Relaxed structures: Cc Cu2SiSe3(010) on F-43m ZnTe(110)

2 cells of Cu2SiSe3(010) on 3 of ZnTe(110), with [101] along [1-1-2]; the film is strained by −2.4% and −4.2% in the plane and +2.6% along its normal. The learned potential PET-MAD placed the film on the substrate, for up to three pairs of terminations. DFT then relaxed up to 6 Å on each side of the interface, with the rest of the substrate held and the rest of the film rigid, and the same atoms of each slab alone.

The interface (32 Cu, 48 Se, 16 Si, 27 Te and 27 Zn atoms), relaxed in r2SCAN+rVV10:
150
Lattice="4.303 6.0853 0 -8.606 6.0853 0 0 0 56" pbc="T T F"
Te -2.155 4.4 6.983
Te 2.148 4.4 6.983
Te -2.155 10.485 6.983
Zn -4.308 5.62 7.711
Zn -0.005 5.62 7.711
Zn -4.308 11.705 7.711
Zn -2.153 3.059 9.244
Zn 2.15 3.059 9.244
Zn -2.153 9.144 9.244
Te -0.003 1.528 9.349
Te -4.306 7.613 9.349
Te -0.003 7.614 9.349
Te -2.151 4.547 11.452
Te 2.152 4.547 11.452
Zn -4.302 6.075 11.496
Zn 0.001 6.075 11.496
Te -2.151 10.633 11.452
Zn -4.302 12.16 11.496
Te 0 1.521 13.618
Zn -2.151 3.043 13.618
Zn 2.151 3.043 13.618
Te -4.303 7.607 13.618
Te 0 7.607 13.618
Zn -2.151 9.128 13.618
Zn 0 0 15.77
Te -6.454 4.564 15.77
Te -2.151 4.564 15.77
Te 2.151 4.564 15.77
Zn -4.303 6.085 15.77
Zn 0 6.085 15.77
Te 0 1.521 17.921
Zn -2.151 3.043 17.921
Zn 2.151 3.043 17.921
Te -4.303 7.607 17.921
Te 0 7.607 17.921
Zn -2.151 9.128 17.921
Te -6.449 4.581 20.043
Te -2.126 4.593 20.038
Zn -4.323 12.114 20.027
Te 2.12 4.528 20.115
Zn -4.278 6.084 20.065
Zn -0.005 6.143 20.116
Zn -6.445 8.81 22.067
Te -0.089 1.461 22.157
Zn -2.104 3.132 22.207
Te -0.012 7.769 22.195
Te -4.209 7.524 22.263
Zn -2.213 9.253 22.254
Te 2.152 4.458 24.07
Zn 0.026 6.261 24.299
Te -1.923 4.484 24.404
Te -6.556 4.757 24.351
Zn -4.121 5.875 24.392
Zn 4.155 6.144 24.379
Se -3.193 7.448 26.268
Si 1.117 6.511 26.426
Se -0.929 1.092 26.484
Cu -0.898 3.473 26.566
Cu -2.627 9.712 26.624
Se 1.375 4.158 26.661
Se -4.671 4.15 27.111
Si -4.506 6.266 27.71
Cu -2.228 6.517 28.332
Cu 0.044 0.377 28.505
Se 0.161 6.93 28.472
Se -6.294 7.266 28.598
Se -1.764 4.123 28.735
Cu -6.103 9.611 28.688
Se -3.845 10.24 28.676
Cu -3.829 3.052 29.082
Cu -5.068 6.615 30.508
Cu 1.339 6.782 30.496
Se -0.656 1.163 30.636
Si -0.734 3.396 30.603
Se -2.779 7.232 30.617
Si -2.96 9.463 30.589
Se 1.433 4.294 30.717
Se -5.058 4.212 30.753
Se -1.814 4.216 32.562
Se -3.966 10.302 32.562
Cu 0.351 0.52 32.683
Si -4.001 3.378 32.661
Cu -1.8 6.606 32.683
Se -5.997 7.25 32.654
Se 0.458 7.25 32.654
Si -6.153 9.464 32.661
Se -4.941 4.194 34.528
Se 1.514 4.194 34.528
Cu -0.729 3.5 34.56
Cu -2.88 9.586 34.56
Se -0.637 1.151 34.741
Cu -5.033 6.543 34.707
Cu 1.422 6.543 34.707
Se -2.789 7.236 34.741
Cu -3.951 3.564 36.585
Cu 2.504 3.564 36.585
Se -1.693 4.205 36.615
Si -8.303 6.418 36.608
Si -1.849 6.418 36.608
Se -3.844 10.29 36.615
Se -6.118 7.261 36.706
Se 0.336 7.261 36.706
Se -0.738 1.174 38.558
Se -2.89 7.259 38.558
Cu -0.724 3.563 38.679
Se -4.921 4.208 38.65
Se 1.534 4.208 38.65
Si -5.077 6.421 38.657
Si 1.378 6.421 38.657
Cu -2.876 9.648 38.679
Se -6.017 7.237 40.524
Se 0.438 7.237 40.524
Cu -8.259 6.543 40.557
Cu -1.804 6.543 40.557
Cu -3.957 3.501 40.703
Se -1.713 4.193 40.737
Cu -6.109 9.586 40.703
Se -3.865 10.279 40.737
Se -0.617 1.162 42.611
Si -0.773 3.375 42.604
Cu -5.027 6.606 42.581
Cu 1.428 6.606 42.581
Se -2.768 7.247 42.611
Si -2.924 9.461 42.604
Se -5.043 4.218 42.702
Se 1.412 4.218 42.702
Se -1.8 4.214 44.562
Se -3.951 10.299 44.562
Cu 0.345 0.547 44.671
Si -4 3.4 44.654
Cu -1.807 6.632 44.671
Se -5.979 7.259 44.66
Se 0.476 7.259 44.66
Si -6.151 9.485 44.654
Se -4.973 4.21 46.492
Se 1.482 4.21 46.492
Se -0.676 1.072 46.732
Cu -0.81 3.468 46.682
Se -2.828 7.158 46.732
Cu -2.962 9.553 46.682
Cu -5.293 6.596 46.894
Cu 1.161 6.596 46.894
Cu -3.369 3.207 47.859
Cu -5.521 9.293 47.859
Si -7.651 6.255 47.99
Si -1.197 6.255 47.99
Se -1.526 4.242 48.845
Se -3.677 10.327 48.845
Se -6.027 7.33 49.043
Se 0.427 7.33 49.043

The strained slab of Cc Cu2SiSe3(010) alone (32 Cu, 48 Se and 16 Si atoms), relaxed in r2SCAN+rVV10:
96
Lattice="4.303 6.0853 0 -8.606 6.0853 0 0 0 36" pbc="T T F"
Se -0.553 1.318 6.583
Se -5.061 4.044 6.641
Se -2.863 6.999 6.697
Se 1.769 4.327 6.837
Si -4.585 5.964 7.648
Si 2.122 6.359 7.679
Cu -2.534 9.064 7.726
Cu -0.102 3.292 7.751
Cu 0.1 0.456 8.705
Cu -3.925 3.72 8.697
Cu -1.827 6.737 8.833
Se -6.102 7.066 8.909
Se 0.508 7.364 8.902
Cu 2.383 3.371 8.959
Se -1.654 4.325 9.157
Se -3.949 10.243 9.158
Se -0.584 1.149 10.973
Si -0.78 3.377 11
Cu -5.024 6.607 10.969
Cu 1.426 6.612 10.96
Se -2.752 7.257 10.989
Si -2.915 9.484 11.001
Se -5.006 4.203 11.055
Se 1.42 4.209 11.055
Se -1.806 4.223 12.94
Se -3.958 10.309 12.94
Si -3.993 3.385 13.038
Se -5.989 7.257 13.031
Se 0.466 7.257 13.031
Si -6.145 9.471 13.038
Cu 0.359 0.527 13.061
Cu -1.792 6.613 13.061
Cu -0.721 3.507 14.938
Se -4.933 4.201 14.905
Se 1.522 4.201 14.905
Cu -2.872 9.593 14.938
Se -0.629 1.158 15.119
Cu -5.025 6.55 15.084
Cu 1.43 6.55 15.084
Se -2.781 7.243 15.119
Cu -3.943 3.571 16.962
Cu 2.512 3.571 16.962
Se -1.685 4.212 16.992
Si -8.295 6.425 16.986
Si -1.841 6.425 16.986
Se -3.836 10.297 16.992
Se -6.11 7.268 17.083
Se 0.344 7.268 17.083
Se -0.73 1.181 18.936
Se -2.882 7.266 18.936
Se -4.913 4.215 19.028
Se 1.542 4.215 19.028
Si -5.069 6.428 19.034
Si 1.386 6.428 19.034
Cu -0.716 3.57 19.057
Cu -2.868 9.655 19.057
Cu -8.251 6.55 20.934
Cu -1.796 6.55 20.934
Se -6.009 7.244 20.901
Se 0.446 7.244 20.901
Cu -3.949 3.508 21.081
Se -1.705 4.2 21.115
Cu -6.101 9.593 21.081
Se -3.857 10.286 21.115
Se -0.609 1.169 22.988
Si -0.765 3.382 22.982
Cu -5.019 6.613 22.958
Cu 1.436 6.613 22.958
Se -2.76 7.254 22.988
Si -2.916 9.468 22.982
Se -5.034 4.225 23.079
Se 1.42 4.226 23.079
Se -1.792 4.221 24.939
Se -3.943 10.306 24.939
Cu 0.353 0.554 25.049
Si -3.992 3.407 25.032
Cu -1.799 6.639 25.049
Se -5.971 7.266 25.037
Se 0.484 7.266 25.037
Si -6.143 9.492 25.032
Se -4.965 4.217 26.869
Se 1.49 4.217 26.869
Se -0.668 1.079 27.109
Cu -0.803 3.475 27.059
Se -2.82 7.165 27.109
Cu -2.954 9.56 27.059
Cu -5.285 6.603 27.272
Cu 1.169 6.603 27.272
Cu -3.361 3.214 28.236
Cu -5.513 9.3 28.236
Si -7.643 6.262 28.367
Si -1.189 6.262 28.367
Se -1.518 4.249 29.222
Se -3.669 10.334 29.222
Se -6.019 7.337 29.42
Se 0.435 7.337 29.42
